Relaxed point defects in Rb2InGaTe4 (I-42m)

Each is one defect in a periodic cell, named by the atoms that it adds and removes. Nearby atoms may have rearranged, and its site needn't be the most stable one. Unless it was free, the lattice is the bulk crystal's, which may come from another functional.

Te in place of one Rb atom (Ga6In6Rb11Te25, charge +1), loosely relaxed in r2SCAN+rVV10:
48
Lattice="8.7839 -8.7839 0 8.7839 8.7839 0 4.3919 4.3919 10.8298" pbc="T T T"
Rb 13.134 0.001 0.09
Te 8.787 -4.568 1.033
Te 11.536 -3.164 1.45
Te 5.841 2.907 1.636
Te 14.769 3.061 1.555
Te 11.747 5.866 1.661
Te 10.072 -7.169 1.753
Te 7.473 -1.596 1.764
Te 16.066 -1.445 1.837
Te 10.306 1.441 1.955
In 13.106 -4.444 3.536
Rb 4.473 -0.001 3.504
Rb 8.773 4.406 3.549
Ga 8.889 -0.105 3.602
Ga 17.392 0.099 3.559
In 13.298 4.529 3.603
Rb 13.206 -0.016 3.714
Rb 8.754 -4.249 4.224
Te 10.226 7.435 5.082
Te 7.351 1.398 5.179
Te 16.034 1.483 5.34
Te 10.359 -1.4 5.39
Te 2.906 2.853 5.446
Te 11.818 2.964 5.416
Te 14.56 -2.969 5.464
Te 14.637 5.969 5.617
Ga 13.117 -4.442 7.143
Rb 8.844 4.362 7.077
In 8.851 8.789 7.141
In 8.812 0.093 7.201
Ga 13.201 4.383 7.21
Rb 13.125 8.813 7.195
Rb 17.569 4.349 7.432
Rb 13.192 -0.009 7.633
Te 11.663 -2.985 8.826
Te 5.846 2.918 8.829
Te 14.668 2.954 8.889
Te 11.728 5.84 8.883
Te 7.383 7.204 8.929
Te 10.275 1.542 9.123
Te 16.137 7.367 9.085
Te 10.245 10.201 9.167
Ga 8.789 0.1 10.726
In 21.883 4.342 10.684
Ga 8.77 8.6 10.672
Rb 8.776 4.39 10.753
In 13.275 4.448 10.776
Rb 13.21 8.762 10.8

Te in place of one Rb atom (Ga6In6Rb11Te25, charge +3), relaxed in r2SCAN+rVV10:
48
Lattice="8.7839 -8.7839 0 8.7839 8.7839 0 4.3919 4.3919 10.8298" pbc="T T T"
In 8.801 -8.72 0.017
Ga 13.261 4.323 0.03
Rb 8.876 4.476 0.011
Te 11.733 -2.925 1.614
Te 7.559 -1.582 1.64
Te 5.843 2.857 1.63
Te 14.797 2.948 1.675
Te 11.81 5.771 1.725
Te 16.073 -1.477 1.857
Te 1.473 1.389 2.028
Te 10.315 1.538 1.957
Rb 8.776 -4.48 3.565
Ga 8.946 -0.094 3.562
Ga 17.496 -0.056 3.642
Rb 13.254 0.002 3.589
In 13.273 4.28 3.615
Rb 8.712 4.406 3.585
Rb 4.354 -0.228 3.661
In 4.451 4.118 3.693
Te 10.312 -1.561 5.246
Te 7.353 1.251 5.179
Te 16.048 1.481 5.293
Te 11.562 2.853 5.4
Te 10.086 7.275 5.432
Te 14.545 -2.996 5.49
Te 2.899 2.783 5.519
Te 14.59 5.668 5.763
Ga 12.741 4.393 7.122
Ga 13.1 -4.435 7.232
In 8.9 -0.066 7.19
Rb 13.105 -0.028 7.162
In 17.497 0.129 7.244
Rb 8.64 4.231 7.16
Rb 17.693 4.376 7.207
Rb 13.207 8.747 7.25
Te 11.763 -2.891 8.911
Te 5.811 2.926 8.903
Te 14.54 3.062 8.912
Te 11.495 5.924 8.87
Te 16.169 7.321 9.11
Te 10.367 1.409 9.199
Te 10.289 10.268 9.166
Te 15.839 -1.167 9.297
Te 13.791 0.953 10.735
Rb 8.622 4.352 10.81
Rb 17.661 4.497 10.809
In 13.146 4.816 10.798
Ga 8.906 8.793 10.799

Te in place of one Rb atom (Ga6In6Rb11Te25, charge -1), relaxed in r2SCAN+rVV10:
48
Lattice="8.7839 -8.7839 0 8.7839 8.7839 0 4.3919 4.3919 10.8298" pbc="T T T"
Rb 4.397 0.033 0.002
In 8.846 0.003 0.02
Te 8.183 -4.671 0.369
Te 14.688 3.053 1.386
Te 11.698 -2.961 1.665
Te 5.854 2.93 1.681
Te 11.679 5.872 1.669
Te 16.105 -1.46 1.872
Te 10.325 1.517 1.941
Te 7.348 -1.343 1.957
Te 1.552 1.321 2.017
In 13.205 -4.351 3.588
Rb 8.878 -4.348 3.632
Rb 4.445 -0.043 3.612
Ga 8.754 0.121 3.616
Rb 8.771 4.437 3.598
In 13.313 4.541 3.559
Ga 8.828 8.676 3.622
Rb 13.196 -0.099 3.712
Te 10.175 -1.359 5.332
Te 16.129 1.375 5.277
Te 7.238 1.595 5.252
Te 10.271 7.236 5.349
Te 2.926 2.836 5.382
Te 11.846 2.963 5.41
Te 14.576 -2.963 5.63
Te 14.705 5.907 5.592
In 8.65 0.114 7.169
Ga 4.321 4.222 7.194
Rb 17.579 4.295 7.152
Rb 8.779 4.39 7.201
Ga 13.215 4.386 7.217
In 8.77 8.714 7.235
Rb 13.097 8.811 7.208
Rb 13.038 -0.037 7.565
Te 11.653 -3.121 8.826
Te 5.839 2.883 8.921
Te 14.639 2.92 8.91
Te 11.732 5.818 8.908
Te 16.013 7.296 9.011
Te 16.048 -1.483 9.13
Te 10.092 1.569 9.056
Te 10.215 10.193 9.162
Ga 8.608 0.101 10.653
In 13.22 -4.323 10.826
Ga 17.512 -0.052 10.828
Rb 17.541 4.357 10.82
Rb 13.156 8.771 10.821

Te in place of one Rb atom (Ga6In6Rb11Te25, charge -3), loosely relaxed in r2SCAN+rVV10:
48
Lattice="8.7839 -8.7839 0 8.7839 8.7839 0 4.3919 4.3919 10.8298" pbc="T T T"
In 8.764 -8.711 0
Te 9.038 -4.232 0.042
Rb 13.061 -0.111 0.013
Rb 4.404 -0.022 0.004
Te 11.315 -3.159 1.422
Te 14.515 2.812 1.712
Te 5.925 2.854 1.667
Te 11.692 5.823 1.656
Te 7.28 -1.344 1.94
Te 7.308 7.293 1.872
Te 10.224 -7.333 1.951
Te 10.266 1.469 1.979
Rb 8.674 -4.437 3.469
In 13.342 -3.976 3.467
Rb 4.381 0.132 3.582
Ga 8.697 0.09 3.639
Rb 8.745 4.425 3.622
In 13.17 4.401 3.584
Ga 8.869 8.675 3.588
Rb 13.194 -0.113 3.732
Te 10.162 -1.408 5.302
Te 16.2 1.358 5.293
Te 7.264 1.572 5.338
Te 10.369 7.232 5.287
Te 11.802 -5.723 5.382
Te 14.645 5.963 5.433
Te 11.773 2.94 5.524
Te 6.068 5.941 5.85
Rb 17.595 4.325 7.092
In 8.777 0.112 7.248
Ga 4.409 4.384 7.183
Ga 13.201 4.538 7.176
In 8.9 8.679 7.223
Rb 13.132 8.894 7.194
Rb 8.908 4.276 7.278
Rb 13.223 -0.006 7.446
Te 14.62 3.051 8.785
Te 11.636 -3.028 8.88
Te 11.715 5.906 8.901
Te 5.837 2.926 8.953
Te 7.419 7.112 8.965
Te 16.074 7.297 9.075
Te 10.221 10.206 9.192
Te 10.3 1.375 9.255
In 13.193 4.39 10.82
Ga 8.714 8.576 10.81
Ga 17.54 8.686 10.828
Rb 13.174 8.76 10.824

Te in place of one Rb atom (Ga6In6Rb11Te25, charge +2, atomic moments summing to 0.6 μB), relaxed in r2SCAN+rVV10:
48
Lattice="8.7839 -8.7839 0 8.7839 8.7839 0 4.3919 4.3919 10.8298" pbc="T T T"
In 8.814 -8.706 0.038
Rb 13.257 0.075 0.018
In 8.715 0.291 0.02
Rb 8.839 4.415 0.003
Ga 4.539 4.446 0.109
Te 14.759 2.958 1.622
Te 7.451 -1.61 1.655
Te 5.896 2.831 1.684
Te 11.756 5.775 1.682
Te 11.89 -2.903 1.806
Te 7.331 7.312 1.882
Te 1.485 1.426 2.034
Te 10.274 1.476 1.982
Rb 8.819 -4.442 3.459
Ga 8.813 -0.13 3.544
Rb 4.362 -0.187 3.621
Rb 13.255 0 3.606
In 13.266 4.323 3.558
Rb 8.728 4.419 3.596
Ga 17.525 -0.034 3.65
In 4.503 4.245 3.708
Te 10.245 -1.54 5.24
Te 7.297 1.306 5.178
Te 16.062 1.506 5.297
Te 11.603 2.873 5.37
Te 10.101 7.296 5.444
Te 2.944 2.839 5.514
Te 5.832 5.82 5.597
Te 14.617 5.702 5.677
Rb 12.996 -0.045 7.13
Ga 12.858 4.365 7.09
In 8.793 -0.051 7.163
In 17.518 0.165 7.25
Rb 8.696 4.227 7.172
Rb 17.695 4.378 7.186
Rb 13.196 8.771 7.221
Ga 13.126 -4.436 7.262
Te 11.753 -2.906 8.932
Te 5.82 2.925 8.949
Te 11.579 5.871 8.85
Te 14.583 2.992 8.979
Te 10.235 1.423 9.124
Te 16.109 7.267 9.079
Te 10.292 10.252 9.201
Te 15.841 -1.11 9.356
Te 13.793 0.752 10.486
Rb 8.673 4.359 10.817
Ga 17.593 8.716 10.8

Te in place of one Rb atom (Ga6In6Rb11Te25, charge -2, atomic moments summing to 0.6 μB), loosely relaxed in r2SCAN+rVV10:
48
Lattice="8.7839 -8.7839 0 8.7839 8.7839 0 4.3919 4.3919 10.8298" pbc="T T T"
In 8.762 -8.706 0.005
Rb 4.381 -0.027 0.003
Ga 13.164 4.322 0.015
Te 9.142 -4.233 0.132
Te 11.418 -3.124 1.356
Te 14.549 2.847 1.72
Te 5.878 2.914 1.664
Te 11.706 5.84 1.664
Te 7.272 -1.334 1.942
Te 7.292 7.292 1.863
Te 1.453 1.409 1.975
Te 10.258 1.469 1.972
Rb 8.657 -4.409 3.528
In 13.187 -4.202 3.527
Rb 4.387 0.096 3.596
Ga 8.716 0.073 3.637
Rb 8.738 4.396 3.616
In 13.168 4.402 3.595
Ga 8.84 8.664 3.595
Rb 13.18 -0.054 3.715
Te 10.195 -1.418 5.295
Te 16.179 1.356 5.296
Te 10.362 7.225 5.266
Te 11.72 -5.806 5.441
Te 7.309 1.538 5.367
Te 11.763 2.943 5.534
Te 14.637 5.951 5.457
Te 5.921 5.877 5.688
Rb 17.559 4.364 7.116
Ga 13.145 -4.419 7.203
Rb 8.867 4.302 7.244
Ga 13.188 4.53 7.186
In 8.922 8.696 7.182
Rb 13.165 8.834 7.206
In 8.838 0.088 7.261
Rb 13.249 0.002 7.467
Te 14.625 3.063 8.799
Te 11.651 -2.989 8.883
Te 5.827 2.938 8.94
Te 11.717 5.917 8.917
Te 7.437 7.153 8.95
Te 16.099 7.327 9.077
Te 10.262 10.228 9.14
Te 10.304 1.413 9.266
Ga 8.781 8.617 10.715
Rb 17.488 4.344 10.818
In 13.186 4.391 10.823
Rb 13.188 8.77 10.818

Te in place of one Ga atom (Ga5In6Rb12Te25, charge +1), relaxed in r2SCAN+rVV10:
48
Lattice="8.7839 -8.7839 0 8.7839 8.7839 0 4.3919 4.3919 10.8298" pbc="T T T"
Ga 4.383 4.379 0.148
Te 14.647 2.917 1.636
Te 11.713 5.84 1.625
Te 7.222 7.196 1.624
Te 1.584 1.559 1.749
Te 11.705 -2.927 1.783
Te 7.33 -1.456 1.828
Te 5.859 2.918 1.785
Te 10.251 1.466 1.919
In 13.211 4.418 3.539
Rb 8.736 -4.413 3.611
Rb 4.379 -0.054 3.604
Ga 8.768 -0.018 3.552
Rb 13.223 0.011 3.602
Rb 8.793 4.439 3.598
Te 17.526 0.022 3.691
In 4.424 4.423 3.681
Te 10.237 -1.459 5.238
Te 7.319 1.445 5.234
Te 11.717 2.926 5.406
Te 2.924 2.92 5.52
Te 14.639 5.856 5.51
Te 5.887 5.871 5.602
Te 10.304 7.225 5.61
Te 15.985 1.568 5.668
Ga 13.161 4.36 7.125
In 8.806 0.024 7.156
Rb 13.051 -0.035 7.232
Rb 8.749 4.285 7.223
Ga 4.381 4.38 7.226
Rb 17.632 4.463 7.235
Rb 13.235 8.834 7.226
In 17.584 0.032 7.464
Te 14.631 2.92 8.809
Te 11.713 5.834 8.786
Te 11.709 -2.924 8.905
Te 5.863 2.923 8.9
Te 16.115 7.325 9.045
Te 10.249 1.446 9.127
Te 7.317 7.304 9.288
Te 10.292 10.286 9.375
Ga 8.776 -0.028 10.772
Rb 13.161 0.091 10.811
In 4.423 4.415 10.754
Rb 8.876 4.377 10.806
In 13.208 4.42 10.771
Rb 17.434 4.44 10.81
Rb 13.228 8.65 10.8

Te in place of one Ga atom (Ga5In6Rb12Te25, charge +2, atomic moments summing to 0.6 μB), loosely relaxed in r2SCAN+rVV10:
48
Lattice="8.7839 -8.7839 0 8.7839 8.7839 0 4.3919 4.3919 10.8298" pbc="T T T"
Ga 4.367 4.357 0.172
Te 7.149 7.117 1.512
Te 14.653 2.917 1.637
Te 11.708 5.846 1.622
Te 11.686 -2.952 1.775
Te 7.354 -1.449 1.771
Te 5.839 2.896 1.78
Te 10.264 1.459 1.883
Te 1.414 1.411 2.021
Ga 8.774 -0.023 3.525
In 13.215 4.428 3.514
Rb 8.704 -4.388 3.621
Rb 4.426 -0.075 3.616
Rb 13.255 0.016 3.591
Rb 8.798 4.467 3.585
In 4.424 4.421 3.693
Te 17.397 -0.105 3.773
Te 10.248 -1.45 5.21
Te 7.339 1.446 5.207
Te 11.712 2.93 5.381
Te 14.648 5.883 5.479
Te 11.714 -5.851 5.55
Te 5.9 5.896 5.601
Te 10.333 7.272 5.702
Te 15.972 1.635 5.822
Ga 13.154 4.377 7.05
In 8.837 0.041 7.128
Rb 13.016 -0.041 7.207
Rb 8.771 4.252 7.202
Ga 4.405 4.386 7.249
Rb 17.685 4.542 7.232
Rb 13.311 8.883 7.229
In 17.581 0.049 7.541
Te 14.639 2.909 8.683
Te 11.703 5.844 8.717
Te 11.743 -2.913 8.931
Te 5.896 2.938 8.923
Te 16.135 7.347 9.013
Te 10.257 1.458 9.129
Te 7.309 7.292 9.278
Te 10.319 10.31 9.446
In 13.22 4.453 10.743
Ga 8.783 -0.023 10.757
Rb 13.18 0.074 10.806
In 4.408 4.38 10.751
Rb 8.865 4.383 10.801
Rb 17.387 4.453 10.777
Rb 13.246 8.61 10.771

Te in place of one In atom (Ga6In5Rb12Te25, charge +3), relaxed in r2SCAN+rVV10:
48
Lattice="8.7839 -8.7839 0 8.7839 8.7839 0 4.3919 4.3919 10.8298" pbc="T T T"
Rb 8.77 -4.362 0.005
Rb 4.37 0.006 0.047
Ga 4.374 4.326 0.01
Te 8.942 -8.408 0.062
Te 11.749 -2.947 1.685
Te 5.919 2.902 1.688
Te 14.64 2.898 1.652
Te 11.724 5.807 1.681
Te 7.299 -1.425 1.808
Te 7.594 7.52 1.811
Te 10.281 1.477 1.955
Te 1.763 1.652 2.49
Ga 8.3 0.463 3.214
In 4.444 4.367 3.534
Rb 8.66 -4.228 3.635
Rb 13.155 -0.044 3.596
Rb 8.841 4.42 3.618
In 13.212 4.369 3.617
Rb 4.49 -0.278 3.683
Ga 8.937 8.766 3.81
Te 2.814 2.71 5.136
Te 16.101 1.365 5.308
Te 7.299 1.443 5.373
Te 10.254 7.209 5.433
Te 11.703 2.885 5.472
Te 5.909 5.827 5.462
Te 14.639 5.791 5.605
Te 10.511 -1.774 5.812
Ga 13.192 -4.197 7.142
In 8.815 -0.037 7.241
Rb 13.304 0.137 7.218
Rb 17.451 4.115 7.182
Ga 13.133 4.317 7.222
Rb 13.11 8.737 7.231
Rb 8.807 4.33 7.266
In 8.752 8.719 7.29
Te 11.411 -2.689 8.318
Te 14.634 2.902 8.934
Te 5.632 3.083 8.948
Te 11.691 5.813 8.898
Te 16.072 7.297 9.081
Te 10.199 1.459 9.168
Te 7.263 7.242 9.189
Te 10.234 10.177 9.185
In 13.245 4.444 10.753
Rb 17.591 4.382 10.774
Rb 13.192 8.737 10.812
Ga 17.535 8.731 10.81

Te in place of one In atom (Ga6In5Rb12Te25, charge +2, atomic moments summing to 0.6 μB), relaxed in r2SCAN+rVV10:
48
Lattice="8.7839 -8.7839 0 8.7839 8.7839 0 4.3919 4.3919 10.8298" pbc="T T T"
Rb 8.759 -4.462 0.005
Rb 4.295 0.005 0.009
Te 0.187 0.093 0.005
Ga 13.135 4.373 0.056
Te 11.738 -2.943 1.627
Te 5.891 2.9 1.645
Te 14.613 2.924 1.737
Te 11.686 5.838 1.741
Te 7.256 -1.432 1.834
Te 7.438 7.41 1.854
Te 10.253 1.474 1.975
Te 10.351 -7.175 2.185
Ga 8.31 0.417 3.272
In 4.44 4.393 3.511
Rb 13.114 -0.051 3.644
Rb 8.799 4.402 3.622
Rb 8.739 -4.199 3.665
Rb 4.421 -0.103 3.665
In 13.189 4.411 3.659
Ga 8.868 8.791 3.705
Te 16.106 1.431 5.264
Te 2.919 2.859 5.34
Te 10.249 7.275 5.343
Te 7.328 1.407 5.437
Te 5.919 5.839 5.43
Te 11.718 2.892 5.513
Te 14.648 5.82 5.623
Te 10.563 -1.766 5.92
Ga 13.156 -4.394 6.991
Rb 13.34 0.138 7.228
Rb 17.463 4.184 7.23
Ga 13.145 4.343 7.25
Rb 8.831 4.388 7.236
Rb 13.089 8.731 7.224
In 8.778 8.773 7.222
In 8.86 -0.058 7.327
Te 11.573 -2.787 8.407
Te 5.775 2.917 8.719
Te 11.686 5.828 8.927
Te 14.631 2.918 8.966
Te 7.314 7.263 9.108
Te 10.222 1.473 9.24
Te 16.083 7.306 9.161
Te 10.258 10.204 9.152
In 13.21 4.434 10.789
Rb 17.632 4.425 10.802
Ga 8.775 8.732 10.785
Rb 13.2 8.796 10.815

Rb in place of one Te atom (Ga6In6Rb13Te23, charge +1), relaxed in r2SCAN+rVV10:
48
Lattice="8.7839 -8.7839 0 8.7839 8.7839 0 4.3919 4.3919 10.8298" pbc="T T T"
In 0.448 0.409 0.028
Te 11.637 -3.031 1.665
Te 5.768 2.852 1.665
Te 14.679 2.962 1.67
Te 11.75 5.888 1.659
Te 7.302 7.297 1.748
Te 7.385 -1.403 1.754
Te 10.295 1.512 1.866
Rb 10.14 -7.409 3.141
Ga 8.821 0.033 3.526
Rb 13.111 0.03 3.507
Rb 8.81 4.326 3.506
In 4.557 4.548 3.532
Rb 8.61 -4.138 3.627
Rb 4.646 -0.174 3.621
In 13.213 4.428 3.582
Ga 16.541 -1.023 4.246
Te 10.253 -1.426 5.234
Te 7.362 1.468 5.228
Te 16.043 1.381 5.311
Te 10.156 7.264 5.314
Te 11.712 2.921 5.414
Te 3.122 3.114 5.505
Te 5.996 5.993 5.471
Te 14.63 5.84 5.593
In 8.825 0.041 7.172
Rb 13.107 0.031 7.157
Rb 8.82 4.336 7.161
Ga 13.122 4.334 7.185
Rb 17.626 4.386 7.199
Rb 13.162 8.829 7.194
In 17.595 0.037 7.288
Ga 4.394 4.387 7.429
Te 11.68 -2.862 8.844
Te 5.936 2.879 8.827
Te 14.648 2.929 8.841
Te 11.719 5.865 8.841
Te 10.275 1.486 9.123
Te 7.279 7.277 9.067
Te 16.148 7.351 9.075
Te 10.239 10.235 9.225
Rb 13.161 0.026 10.709
Rb 8.807 4.372 10.711
In 13.269 4.482 10.726
Ga 8.813 0.019 10.79
Rb 17.57 4.415 10.79
Ga 8.722 8.714 10.8
Rb 13.207 8.787 10.784

Rb in place of one Te atom (Ga6In6Rb13Te23, charge +3), relaxed in r2SCAN+rVV10:
48
Lattice="8.7839 -8.7839 0 8.7839 8.7839 0 4.3919 4.3919 10.8298" pbc="T T T"
Rb 13.001 0.087 0.016
Rb 8.889 4.225 0.017
Ga 4.377 4.368 0.087
Te 11.66 -2.989 1.71
Te 5.806 2.876 1.716
Te 14.719 2.976 1.662
Te 11.771 5.928 1.658
Te 7.396 -1.394 1.821
Te 10.285 1.502 1.914
Te 7.103 7.096 1.924
Rb 1.1 1.091 2.346
Ga 8.825 0.037 3.577
Rb 13.088 0.121 3.571
Rb 8.904 4.301 3.574
In 4.501 4.499 3.572
In 13.254 4.463 3.579
Rb 8.679 -4.146 3.656
Rb 4.642 -0.107 3.659
Ga 7.841 7.832 4.386
Te 10.295 -1.407 5.272
Te 7.378 1.509 5.27
Te 16.117 1.457 5.278
Te 10.243 7.331 5.289
Te 11.768 2.972 5.437
Te 3.089 3.075 5.536
Te 6.001 6.003 5.481
Te 14.668 5.884 5.572
In 8.847 0.06 7.176
Rb 13.162 0.099 7.173
In 17.712 0.149 7.242
Rb 8.881 4.381 7.176
Ga 13.182 4.394 7.186
Rb 17.618 4.488 7.226
Rb 13.275 8.837 7.234
Ga 4.485 4.477 7.285
Te 11.767 5.905 8.849
Te 11.757 -2.854 8.928
Te 5.931 2.981 8.947
Te 14.686 2.978 8.854
Te 10.298 1.509 9.11
Te 7.422 7.422 9.066
Te 16.182 7.387 9.092
Te 10.331 10.32 9.312
In 21.136 3.578 10.264
Rb 13.181 0.175 10.722
Rb 8.966 4.394 10.726
Ga 8.849 0.055 10.787
In 13.258 4.475 10.76

Rb in place of one Te atom (Ga6In6Rb13Te23, charge -1), relaxed in r2SCAN+rVV10:
48
Lattice="8.7839 -8.7839 0 8.7839 8.7839 0 4.3919 4.3919 10.8298" pbc="T T T"
Rb 13.206 -0.017 0.006
Rb 8.77 4.415 0.001
In 0.176 0.111 0.205
Te 11.667 -3.001 1.699
Te 5.794 2.876 1.705
Te 14.652 2.941 1.69
Te 11.728 5.845 1.677
Te 7.344 -1.434 1.85
Te 7.169 7.16 1.842
Te 10.288 1.498 1.968
Rb 2.259 2.254 2
Ga 17.596 0.096 3.456
Ga 8.793 0.008 3.586
Rb 13.247 -0.027 3.609
In 13.205 4.414 3.625
Rb 8.756 4.456 3.602
Rb 8.594 -4.335 3.718
Rb 4.476 -0.201 3.706
In 4.543 4.539 3.659
Te 10.23 -1.475 5.272
Te 7.305 1.436 5.269
Te 2.972 2.962 5.439
Te 10.279 7.218 5.401
Te 15.951 1.529 5.452
Te 11.692 2.911 5.452
Te 14.623 5.834 5.63
Te 5.899 5.897 5.647
In 17.582 0.028 7.134
In 8.751 -0.035 7.186
Rb 13.103 -0.026 7.191
Rb 8.778 4.344 7.188
Ga 13.114 4.319 7.238
Rb 17.612 4.324 7.241
Rb 13.088 8.799 7.232
Ga 4.394 4.387 7.305
Te 11.646 -2.936 8.843
Te 5.866 2.828 8.807
Te 14.63 2.895 8.898
Te 11.689 5.827 8.903
Te 10.223 1.431 9.107
Te 7.307 7.295 9.126
Te 16.09 7.296 9.117
Te 10.233 10.22 9.164
Rb 13.08 0.044 10.706
Rb 8.818 4.281 10.701
In 13.259 4.453 10.802
Ga 8.787 8.773 10.787
Ga 17.558 8.757 10.809

Rb in place of one Te atom (Ga6In6Rb13Te23, charge +2, atomic moments summing to 0.6 μB), relaxed in r2SCAN+rVV10:
48
Lattice="8.7839 -8.7839 0 8.7839 8.7839 0 4.3919 4.3919 10.8298" pbc="T T T"
Rb 13.045 0.081 0.015
Rb 8.876 4.271 0.019
Ga 4.391 4.383 0.078
Te 11.69 -2.965 1.717
Te 5.827 2.906 1.724
Te 14.713 2.985 1.66
Te 11.781 5.929 1.668
Te 7.406 -1.386 1.831
Te 10.301 1.514 1.928
Te 7.155 7.152 1.928
Rb 1.033 1.023 2.303
Ga 8.836 0.046 3.585
Rb 13.136 0.103 3.581
Rb 8.887 4.349 3.583
In 4.51 4.51 3.615
In 13.266 4.469 3.589
Rb 8.713 -4.165 3.656
Rb 4.626 -0.074 3.659
Ga 16.595 -0.966 4.423
Te 10.301 -1.401 5.275
Te 7.385 1.515 5.27
Te 16.112 1.51 5.283
Te 10.285 7.335 5.284
Te 11.773 2.977 5.447
Te 3.016 3.01 5.465
Te 14.686 5.886 5.586
Te 5.984 5.978 5.572
In 8.844 0.06 7.178
Rb 13.184 0.085 7.183
In 17.694 0.133 7.216
Ga 4.451 4.446 7.228
Rb 8.875 4.403 7.183
Ga 13.19 4.399 7.196
Rb 17.623 4.446 7.22
Rb 13.231 8.839 7.222
Te 11.733 -2.867 8.899
Te 5.929 2.954 8.908
Te 14.691 2.985 8.87
Te 11.775 5.905 8.865
Te 10.294 1.513 9.108
Te 7.411 7.404 9.099
Te 16.174 7.385 9.084
Te 10.316 10.303 9.261
In 12.333 12.328 10.212
Rb 13.184 0.162 10.726
Rb 8.953 4.403 10.73
Ga 8.841 0.056 10.787
In 13.272 4.487 10.774

Rb in place of one In atom (Ga6In5Rb13Te24, charge -2), relaxed in r2SCAN+rVV10:
48
Lattice="8.7839 -8.7839 0 8.7839 8.7839 0 4.3919 4.3919 10.8298" pbc="T T T"
Rb 13.278 0.01 0.007
Ga 4.368 4.362 0.009
Rb 8.798 4.506 0
Te 11.705 -2.946 1.672
Te 5.844 2.917 1.675
Te 14.628 2.922 1.701
Te 11.718 5.836 1.701
Te 7.302 -1.485 1.806
Te 10.269 1.477 1.894
Te 1.605 1.592 2.314
Te 7.155 7.14 2.287
Rb 8.773 -4.365 3.638
Rb 4.434 -0.016 3.638
Ga 8.764 -0.02 3.561
Rb 13.14 -0.005 3.637
In 4.438 4.433 3.643
Rb 8.78 4.351 3.642
In 13.211 4.418 3.618
Ga 8.773 8.757 3.582
Te 10.22 -1.451 5.238
Te 7.338 1.432 5.248
Te 16.097 1.464 5.336
Te 10.255 7.308 5.35
Te 11.73 2.933 5.5
Te 2.978 2.975 5.536
Te 5.871 5.858 5.589
Te 14.645 5.851 5.589
In 8.822 0.024 7.195
Rb 13.198 0.038 7.189
Rb 17.568 4.329 7.192
Rb 8.822 4.414 7.189
Ga 13.162 4.375 7.238
In 8.801 8.802 7.21
Rb 13.12 8.787 7.195
Ga 4.407 4.406 7.277
Te 11.517 -2.722 8.528
Te 6.055 2.749 8.554
Te 14.633 2.929 8.919
Te 11.712 5.851 8.914
Te 7.319 7.316 9.104
Te 16.115 7.324 9.097
Te 10.255 1.465 9.185
Te 10.236 10.234 9.191
Rb 13.187 -0.141 10.826
Rb 8.631 4.396 10.825
In 13.196 4.417 10.823
Rb 21.912 4.379 10.808
Ga 17.555 8.764 10.823

Rb in place of one In atom (Ga6In5Rb13Te24, charge -1, atomic moments summing to 0.6 μB), relaxed in r2SCAN+rVV10:
48
Lattice="8.7839 -8.7839 0 8.7839 8.7839 0 4.3919 4.3919 10.8298" pbc="T T T"
Ga 4.389 4.387 0.029
Rb 8.813 4.39 0
Rb 17.225 -0.278 0.062
Te 11.706 -2.933 1.688
Te 5.846 2.918 1.693
Te 14.627 2.916 1.671
Te 11.716 5.82 1.67
Te 7.294 -1.494 1.793
Te 10.245 1.456 1.869
Te 1.538 1.524 2.209
Te 7.109 7.082 2.645
Ga 8.75 -0.036 3.53
Rb 8.762 -4.375 3.61
Rb 4.417 -0.029 3.614
Rb 13.074 0.095 3.649
In 4.388 4.389 3.622
In 13.22 4.42 3.598
Rb 8.894 4.273 3.66
Ga 8.846 8.822 3.728
Te 10.214 -1.455 5.205
Te 7.33 1.426 5.21
Te 16.126 1.512 5.393
Te 5.919 5.911 5.434
Te 10.307 7.328 5.412
Te 2.964 2.961 5.526
Te 11.751 2.953 5.504
Te 14.656 5.866 5.555
In 8.83 0.038 7.155
Rb 13.218 0.062 7.175
Rb 8.84 4.423 7.184
Ga 13.194 4.401 7.228
Rb 17.59 4.39 7.185
Rb 13.182 8.811 7.193
Ga 13.148 -4.412 7.293
In 8.849 8.849 7.257
Te 11.607 -2.712 8.517
Te 6.047 2.844 8.555
Te 14.649 2.932 8.9
Te 11.722 5.861 8.894
Te 16.116 7.327 9.045
Te 7.357 7.358 9.098
Te 10.254 1.461 9.162
Te 19.063 1.505 9.244
Rb 13.202 -0.143 10.812
Rb 8.631 4.411 10.815
In 13.178 4.393 10.792
Rb 17.552 4.417 10.821
Ga 17.554 8.752 10.785

Ga in place of one Te atom (Ga7In6Rb12Te23, charge +1), relaxed in r2SCAN+rVV10:
48
Lattice="8.7839 -8.7839 0 8.7839 8.7839 0 4.3919 4.3919 10.8298" pbc="T T T"
Rb 13.17 0.038 0.018
In 8.837 0.059 0.002
Ga 4.357 4.355 0.042
Rb 8.823 4.391 0.014
Te 11.69 -2.954 1.704
Te 5.832 2.902 1.703
Te 14.689 2.965 1.686
Te 11.75 5.895 1.681
Te 7.35 -1.443 1.865
Te 7.539 7.529 1.892
Ga 0.942 0.91 1.99
Te 10.28 1.486 1.965
Rb 8.751 -4.368 3.639
Rb 4.414 -0.035 3.64
Ga 8.79 -0.002 3.594
Rb 13.218 0.001 3.598
In 4.407 4.403 3.603
Rb 8.78 4.427 3.599
In 13.249 4.462 3.609
Ga 8.708 8.696 3.997
Te 10.252 -1.451 5.283
Te 7.334 1.457 5.279
Te 2.886 2.883 5.416
Te 11.746 2.955 5.444
Te 16.059 1.475 5.481
Te 5.867 5.862 5.511
Te 10.257 7.26 5.492
Te 14.662 5.874 5.593
Ga 4.353 4.354 7.073
In 8.812 0.023 7.196
Rb 13.137 0.018 7.196
Rb 8.803 4.348 7.2
Ga 13.161 4.376 7.215
Rb 17.562 4.371 7.233
Rb 13.156 8.778 7.235
In 8.801 8.801 7.379
Te 11.657 -2.924 8.721
Te 5.852 2.877 8.729
Te 14.633 2.947 8.908
Te 11.729 5.853 8.903
Te 10.271 1.481 9.138
Te 16.144 7.35 9.119
Te 7.288 7.279 9.178
Te 10.255 10.252 9.271
In 13.324 -4.234 10.473
Ga 8.819 0.027 10.807
Rb 13.165 0.064 10.776
Rb 8.847 4.375 10.773
